Relaxed structures: Ia-3d Y3Al5O12(110) on Imma BaPbO3(001)

1 cell of Y3Al5O12(110) on 2 of BaPbO3(001), with [1-11] along [110]; the film is strained by +0.6% and +0.4% in the plane and −0.2% along its normal. The learned potential PET-MAD placed the film on the substrate, for up to three pairs of terminations. DFT then relaxed up to 6 Å on each side of the interface, with the rest of the substrate held and the rest of the film rigid, and the same atoms of each slab alone.

The interface (50 Al, 32 Ba, 216 O, 32 Pb and 30 Y atoms), relaxed in r2SCAN+rVV10:
360
Lattice="6.0281 8.5071 0 -6.0281 8.5071 0 0 0 60.48" pbc="T T F"
O -1.199 4.186 7.458
O -1.202 8.565 7.454
O 4.826 8.565 7.454
O -1.199 12.693 7.458
O -3.434 6.374 8.129
O 2.594 6.374 8.129
Ba -0.009 2.122 8.492
Ba -0.065 6.376 8.458
Ba -0.009 10.629 8.492
Ba -0.065 14.883 8.458
Pb -2.905 4.3 8.573
Pb -2.906 8.456 8.572
Pb 3.123 8.456 8.572
Pb -2.905 12.807 8.573
O -3.303 10.631 8.718
O 2.725 10.631 8.718
O 1.393 4.437 9.858
O -4.635 8.315 9.854
O 1.394 8.315 9.854
O 1.393 12.944 9.858
O -1.678 4.567 10.317
O -1.678 8.187 10.316
O 4.35 8.187 10.316
O -1.679 13.075 10.317
O -0.055 2.124 11.16
O -0.055 10.631 11.16
Pb -0.004 4.249 11.601
Ba -3.1 6.376 11.627
Ba 2.928 6.376 11.627
Pb -0.004 8.509 11.6
Pb 6.024 8.509 11.6
Ba -3.013 10.632 11.592
Ba 3.015 10.632 11.592
Pb -0.004 12.756 11.601
O 0.153 6.38 11.968
O 0.153 14.887 11.968
O -1.507 3.943 13.135
O 1.507 3.943 13.135
O -4.521 8.818 13.135
O -1.507 8.818 13.135
O 1.507 8.818 13.135
O 4.521 8.818 13.135
O -1.507 12.45 13.135
O 1.507 12.45 13.135
O -3.014 6.38 14.256
O 3.014 6.38 14.256
Ba 0 2.127 14.636
Ba 0 10.634 14.636
Pb -3.014 4.253 14.663
Pb 3.014 4.254 14.663
Ba 0 6.38 14.69
Pb -3.014 8.507 14.663
Pb 3.014 8.507 14.663
Ba 0 14.887 14.69
O -3.014 10.634 15.069
O 3.014 10.634 15.069
O -1.507 4.564 16.19
O 1.507 4.564 16.19
O -4.521 8.196 16.19
O -1.507 8.196 16.19
O 1.507 8.196 16.19
O 4.521 8.196 16.19
O -1.507 13.072 16.19
O 1.507 13.072 16.19
O 0 2.127 17.311
O 0 10.634 17.311
Pb 0 0 17.718
Pb 0 4.253 17.718
Ba -3.014 6.38 17.691
Ba 3.014 6.38 17.691
Pb 0 8.507 17.718
Ba -3.014 10.634 17.745
Ba 3.014 10.634 17.745
Pb 0 12.761 17.718
O 0 6.38 18.124
O 0 14.887 18.124
O -1.507 3.943 19.245
O 1.507 3.943 19.245
O -4.521 8.818 19.245
O -1.507 8.818 19.245
O 1.507 8.818 19.245
O 4.521 8.818 19.245
O -1.507 12.45 19.245
O 1.507 12.45 19.245
O -3.014 6.38 20.366
O 3.014 6.38 20.366
Ba 0 2.127 20.746
Ba 0 10.634 20.746
Pb -3.014 4.253 20.773
Pb 3.014 4.253 20.773
Ba 0 6.38 20.8
Pb -3.014 8.507 20.773
Pb 3.014 8.507 20.773
Ba 0 14.887 20.8
O -3.014 10.634 21.179
O 3.014 10.634 21.179
O -1.507 4.564 22.3
O 1.507 4.564 22.3
O -4.521 8.196 22.3
O -1.507 8.196 22.3
O 1.507 8.196 22.3
O 4.521 8.196 22.3
O -1.507 13.072 22.3
O 1.507 13.072 22.3
O 0 2.127 23.421
O 0 10.634 23.421
Pb 0 0 23.828
Pb 0 4.253 23.828
Ba -3.014 6.38 23.801
Ba 3.014 6.38 23.801
Pb 0 8.507 23.828
Pb 0 12.761 23.828
Ba -3.014 10.634 23.855
Ba 3.014 10.634 23.855
O 0 6.38 24.234
O 0 14.887 24.234
O -1.507 3.943 25.355
O 1.507 3.943 25.355
O -4.521 8.818 25.355
O -1.507 8.818 25.355
O 1.507 8.818 25.355
O 4.521 8.818 25.355
O -1.507 12.45 25.355
O 1.507 12.45 25.355
O -3.12 6.4 26.486
O 2.925 6.378 26.575
Ba 0.003 2.116 26.811
Ba -0.01 10.61 26.844
Pb 2.969 4.252 26.86
Ba -0.043 6.367 26.923
Pb -2.973 8.503 26.911
Pb 3.039 8.51 26.884
Pb 2.963 12.79 26.915
Ba 0.034 14.902 26.896
O 3.049 10.625 27.197
O -2.87 10.666 27.172
O 1.183 12.83 28.122
O 1.267 4.343 28.224
O -1.287 8.313 28.196
O 4.584 8.124 28.384
O -4.417 8.741 28.548
O 1.597 8.341 28.604
O -1.706 13.071 28.641
O -1.877 4.535 28.72
O -0.563 2.107 29.483
O -0.112 10.655 29.605
Ba 2.787 10.615 29.773
Ba -2.932 10.752 29.791
Pb -0.156 4.136 29.918
Ba 2.959 6.418 29.877
Pb -0.029 12.795 29.894
Pb 0.066 0.149 29.956
Pb -0.054 8.486 29.983
O -0.139 6.271 30.283
O 0.416 14.99 30.255
O 1.606 4.268 31.084
O -1.727 8.854 31.123
O 1.578 12.489 31.111
Ba -2.967 6.372 31.25
O 4.628 7.995 31.409
O 1.23 8.031 31.787
O -1.241 13.576 31.887
Al -0.363 15.084 31.911
O -5.176 9.486 32.026
O -0.912 3.418 32.212
Y 0.733 6.053 32.4
Al -1.695 9.546 32.747
O 2.198 10.259 32.695
O -2.275 11.192 32.695
Al 1.526 11.849 32.746
Y 4.436 9.774 32.846
Y 1.484 2.946 32.882
O 0.935 15.337 33.027
O -1.229 6.03 33.113
O -2.89 8.424 33.342
O 2.698 12.971 33.345
O 2.56 4.902 33.613
Al 1.517 8.795 33.607
Al -1.659 12.763 33.606
O 3.187 8.064 33.712
Al -4.629 8.437 33.848
O -0.321 9.223 33.83
O 0.161 12.127 33.847
Al -1.591 4.349 33.857
O 0.246 4.089 34.509
O 5.64 8.74 34.47
O 0.878 6.907 34.672
O -4.297 10.166 34.714
O 4.115 11.126 34.695
O -1.09 14.332 34.711
Y -1.603 7.438 34.847
Al 4.382 7.509 34.834
Y 1.398 13.878 34.857
Al 1.501 5.249 34.967
O -2.178 5.301 35.415
O -4.05 7.492 35.382
O 1.746 9.448 35.446
O -1.998 11.932 35.431
Al -3.099 10.637 35.934
Y -0.11 10.696 35.876
Al 2.912 10.704 35.927
Y -0.099 2.147 35.984
O 1.758 11.972 36.35
O -1.942 9.379 36.353
O 3.834 7.545 36.522
O 2.064 5.313 36.59
Y 1.431 7.529 36.924
Al -1.565 5.376 37.031
Al -4.633 7.456 37.022
Y -1.592 13.853 36.954
O -0.941 7.029 37.057
O 0.77 14.315 37.069
O 1.798 2.597 37.217
O 4.037 10.241 37.223
O -0.361 4.122 37.377
O -5.834 8.712 37.376
O 0.2 9.224 37.881
O -0.375 12.111 37.88
Al 1.419 4.289 38.049
Al -1.594 8.542 38.048
Al 4.434 8.542 38.049
Al 1.419 12.795 38.049
O -2.814 4.97 38.217
O -3.389 7.858 38.216
O 2.639 8.381 38.732
O -2.812 12.958 38.732
O 1.058 5.986 38.881
O 4.796 6.847 38.882
O -2.198 10.073 39.042
O 2.025 11.264 39.042
Y -1.594 3.222 39.104
Y -4.61 9.607 39.104
Al 1.42 9.604 39.102
Al -1.595 11.733 39.102
O 0.808 3.285 39.566
O 5.048 9.547 39.566
O -1.226 7.704 39.735
O 1.049 13.632 39.735
Y -3.102 6.415 40.16
Al -0.089 6.415 40.159
Y 2.927 6.415 40.164
Al -0.087 14.921 40.159
O -1.224 5.129 40.588
O -4.977 7.699 40.587
O 0.814 9.551 40.759
O -0.99 11.787 40.759
Al 1.424 3.224 41.22
Y -1.595 9.606 41.217
Al 4.431 9.606 41.221
Y 1.421 11.73 41.217
O -3.999 10.068 41.276
O 3.825 11.268 41.277
O 1.047 6.846 41.442
O -1.223 14.49 41.443
O 2.639 4.458 41.588
O 3.214 8.374 41.589
O -3.39 4.978 42.106
O -2.813 7.851 42.106
Al -1.595 4.289 42.274
Al -4.608 8.541 42.273
Al 1.42 8.541 42.274
Al -1.595 12.794 42.274
O -0.375 0.724 42.442
O 0.201 3.596 42.442
O -0.375 8.712 42.96
O 0.2 12.626 42.959
O 1.792 10.236 43.105
O -1.967 11.101 43.106
Y 1.419 5.352 43.33
O -0.985 5.816 43.271
Al -1.59 7.478 43.327
Y 4.434 7.476 43.33
Al 1.416 13.859 43.328
O 0.811 15.521 43.271
O 2.025 7.533 43.789
O -2.2 13.805 43.789
O -1.964 3.447 43.959
O -4.237 9.383 43.959
Y -0.088 2.162 44.386
Al -3.103 10.669 44.389
Y -0.086 10.669 44.384
Al 2.928 10.668 44.388
O 1.789 3.45 44.813
O 4.065 9.38 44.812
O -2.206 7.537 44.982
O 2.033 13.799 44.981
Y -1.596 5.354 45.443
Y -4.607 7.476 45.443
Al 1.419 7.478 45.445
Al -1.593 13.859 45.446
O 0.814 5.819 45.506
O -0.99 15.519 45.505
O -1.955 10.237 45.667
O 1.782 11.101 45.667
O 0.201 8.704 45.816
O -0.375 12.634 45.814
O 0.2 0.717 46.332
O -0.375 3.604 46.331
Al 1.419 4.288 46.5
Al -1.594 8.542 46.499
Al 4.434 8.542 46.498
Al 1.419 12.796 46.499
O 3.214 4.97 46.667
O 2.64 7.858 46.667
O -2.812 4.451 47.183
O -3.389 8.381 47.183
O -1.232 6.847 47.332
O 1.058 14.493 47.331
Al -4.597 9.604 47.548
Y 1.369 9.627 47.516
O -3.966 11.261 47.522
Al -1.587 3.242 47.587
O 3.762 10.091 47.557
Y -1.606 11.738 47.608
O -0.996 9.579 48.029
O 1.066 5.157 48.149
O 4.819 7.718 48.141
O 0.871 11.718 48.132
Y 2.928 6.444 48.537
Al -0.077 6.411 48.554
Al -0.064 14.966 48.6
Y -3.113 6.402 48.669
O 1.032 7.76 48.927
O -1.254 13.717 48.958
O -0.893 3.302 49.204
O -5.253 9.509 49.161
Y 4.588 9.535 49.615
Al -1.581 9.609 49.743
Y 1.52 3.089 49.767
O -2.136 11.313 49.828
O -1.111 5.951 49.897
Al 1.335 11.807 49.865
O 1.056 15.369 49.861
O -2.792 8.335 50.005
O 2.687 12.933 50.073
O 3.137 7.882 50.413
O 1.973 10.179 50.449
O 2.627 4.981 50.463
Al 1.28 8.416 50.608
Al -1.565 4.277 50.743
Al -1.518 13.116 50.672
Al -4.526 8.376 50.855
O -0.388 9.07 50.885
O 0.142 12.517 50.898
O -1.711 2.53 51.447
O 5.67 8.537 51.448
O -4.366 10.146 51.509
Al 1.385 5.467 51.554
O 0.387 4.061 51.652
Y -1.636 7.323 51.749
O 0.907 7.066 51.824
Al 4.166 7.622 51.883
O -1.493 14.42 51.944
Y 1.729 13.692 52.113
O -2.051 5.281 52.183
O -3.791 7.412 52.249
Al 2.809 10.465 52.225
Y -0.048 1.917 52.599
O 3.456 8.918 52.905
O 2.022 11.748 52.989

The strained slab of Ia-3d Y3Al5O12(110) alone (50 Al, 120 O and 30 Y atoms), relaxed in r2SCAN+rVV10:
200
Lattice="6.0281 8.5071 0 -6.0281 8.5071 0 0 0 35.84" pbc="T T F"
O 4.641 7.771 7.117
Y 2.953 6.534 7.805
Al -0.22 15.195 7.79
O -1.286 13.821 7.894
O -0.738 3.188 8.093
O -5.208 9.437 8.132
Y 4.649 9.691 8.434
O 2.006 9.888 8.403
O -2.23 11.348 8.452
Y 1.403 2.929 8.634
Al 1.659 11.523 8.77
O 1.143 15.273 8.754
O -2.689 8.419 8.919
Al -1.715 9.798 8.878
O 2.796 12.772 8.89
O 2.458 5.017 9.222
O -0.484 5.758 9.238
O 3.172 7.902 9.433
Al -1.418 4.184 9.501
Al -4.488 8.449 9.508
Al -1.577 12.789 9.47
O 0.243 12.105 9.593
O -0.275 9.317 9.696
Al 1.513 8.749 9.793
O 5.656 8.657 10.256
O 0.344 3.781 10.414
Al 1.094 5.402 10.403
O -4.131 10.114 10.428
O 4.075 11.003 10.39
Y -1.475 7.307 10.457
Y 1.562 13.861 10.542
O -1.089 14.324 10.49
O 0.96 7.215 10.581
Al 4.423 7.501 10.655
O -2.205 5.208 11.091
O -3.938 7.48 11.069
O -1.943 11.931 11.159
O 1.829 9.519 11.345
Y -0.057 2.056 11.7
Al -3.081 10.668 11.714
Al 2.99 10.765 11.742
Y -0.083 10.684 11.799
O -1.922 9.414 12.123
O 1.792 11.999 12.103
O 1.925 5.298 12.16
O 3.806 7.535 12.287
Al -1.592 5.342 12.736
O -0.976 7 12.743
Al -4.594 7.444 12.71
Y -1.633 13.853 12.684
O 0.78 14.307 12.744
Y 1.415 7.413 12.761
O 1.802 2.577 12.979
O 4.089 10.248 12.997
O -0.39 4.113 13.137
O -5.823 8.664 13.104
O 0.193 9.221 13.614
O -0.382 12.108 13.614
Al 1.412 4.287 13.782
Al -1.601 8.539 13.781
Al 4.426 8.54 13.782
Al 1.412 12.792 13.782
O -2.821 4.968 13.95
O -3.396 7.855 13.949
O 2.632 8.378 14.466
O -2.82 12.955 14.465
O 1.051 5.983 14.614
O 4.788 6.845 14.615
Y -1.602 3.22 14.837
Y -4.617 9.605 14.837
Al 1.413 9.602 14.835
O -2.206 10.07 14.775
O 2.017 11.261 14.775
Al -1.602 11.73 14.835
O 0.801 3.283 15.299
O 5.041 9.544 15.3
O -1.234 7.701 15.468
O 1.042 13.629 15.468
Y -3.109 6.413 15.894
Al -0.097 6.412 15.892
Y 2.92 6.413 15.897
Al -0.094 14.918 15.892
O -1.231 5.127 16.322
O -4.985 7.696 16.321
O 0.806 9.549 16.492
O -0.997 11.784 16.492
Al 1.417 3.221 16.953
Y -1.602 9.604 16.951
Al 4.424 9.603 16.954
O -4.007 10.066 17.009
O 3.818 11.265 17.01
Y 1.413 11.728 16.95
O 1.04 6.844 17.176
O -1.23 14.487 17.176
O 2.631 4.455 17.321
O 3.207 8.371 17.322
O -3.397 4.976 17.839
O -2.82 7.849 17.84
Al -1.602 4.286 18.007
Al -4.615 8.539 18.006
Al 1.413 8.539 18.007
Al -1.602 12.792 18.007
O -0.382 0.722 18.175
O 0.194 3.594 18.175
O -0.383 8.71 18.693
O 0.193 12.623 18.693
O 1.785 10.233 18.839
O -1.975 11.099 18.839
O -0.992 5.813 19.004
O 0.804 15.519 19.004
Y 1.412 5.35 19.063
Al -1.597 7.475 19.061
Y 4.426 7.474 19.064
Al 1.409 13.856 19.061
O 2.018 7.53 19.522
O -2.207 13.802 19.523
O -1.971 3.444 19.693
O -4.245 9.38 19.693
Y -0.095 2.159 20.119
Al -3.11 10.666 20.123
Y -0.094 10.667 20.117
Al 2.921 10.666 20.122
O 1.781 3.448 20.547
O 4.057 9.377 20.546
O -2.213 7.534 20.715
O 2.026 13.797 20.715
Y -1.603 5.351 21.177
O 0.807 5.817 21.24
Y -4.614 7.474 21.176
Al 1.411 7.476 21.178
Al -1.601 13.857 21.18
O -0.997 15.516 21.239
O -1.963 10.234 21.4
O 1.775 11.098 21.4
O 0.194 8.701 21.549
O -0.382 12.632 21.547
O 0.193 0.714 22.065
O -0.382 3.601 22.064
Al 1.412 4.285 22.233
Al -1.602 8.54 22.233
Al 4.427 8.539 22.232
Al 1.412 12.794 22.232
O 3.207 4.968 22.4
O 2.632 7.855 22.4
O -2.82 4.448 22.916
O -3.396 8.378 22.916
O -1.24 6.845 23.066
O 1.051 14.49 23.065
Y 1.362 9.624 23.249
Al -1.594 3.239 23.32
Al -4.604 9.602 23.282
O 3.754 10.088 23.29
O -3.973 11.258 23.255
Y -1.614 11.736 23.341
O -1.003 9.577 23.762
O 1.059 5.154 23.882
O 4.812 7.715 23.874
O 0.864 11.715 23.866
Al -0.084 6.408 24.287
Y 2.921 6.442 24.27
Al -0.072 14.963 24.334
Y -3.121 6.399 24.402
O 1.024 7.757 24.661
O -1.261 13.714 24.692
O -0.9 3.3 24.937
O -5.26 9.506 24.895
Y 4.58 9.532 25.349
Y 1.512 3.087 25.5
Al -1.589 9.606 25.476
O -1.119 5.948 25.63
O -2.143 11.31 25.562
Al 1.327 11.805 25.598
O 1.049 15.366 25.595
O -2.8 8.332 25.739
O 2.68 12.931 25.807
O 3.129 7.879 26.147
O 2.619 4.979 26.196
O 1.966 10.177 26.182
Al 1.273 8.414 26.341
Al -1.526 13.114 26.405
Al -1.573 4.274 26.477
Al -4.534 8.373 26.588
O -0.395 9.067 26.618
O 0.135 12.515 26.631
O -1.718 2.527 27.18
O 5.663 8.535 27.181
O -4.373 10.144 27.242
Al 1.377 5.464 27.287
O 0.379 4.059 27.385
Y -1.643 7.32 27.482
O 0.899 7.064 27.558
Al 4.159 7.619 27.616
O -1.5 14.417 27.677
Y 1.722 13.69 27.847
O -2.058 5.279 27.917
O -3.798 7.409 27.982
Al 2.802 10.462 27.958
Y -0.055 1.915 28.332
O 3.449 8.916 28.639
O 2.014 11.745 28.723
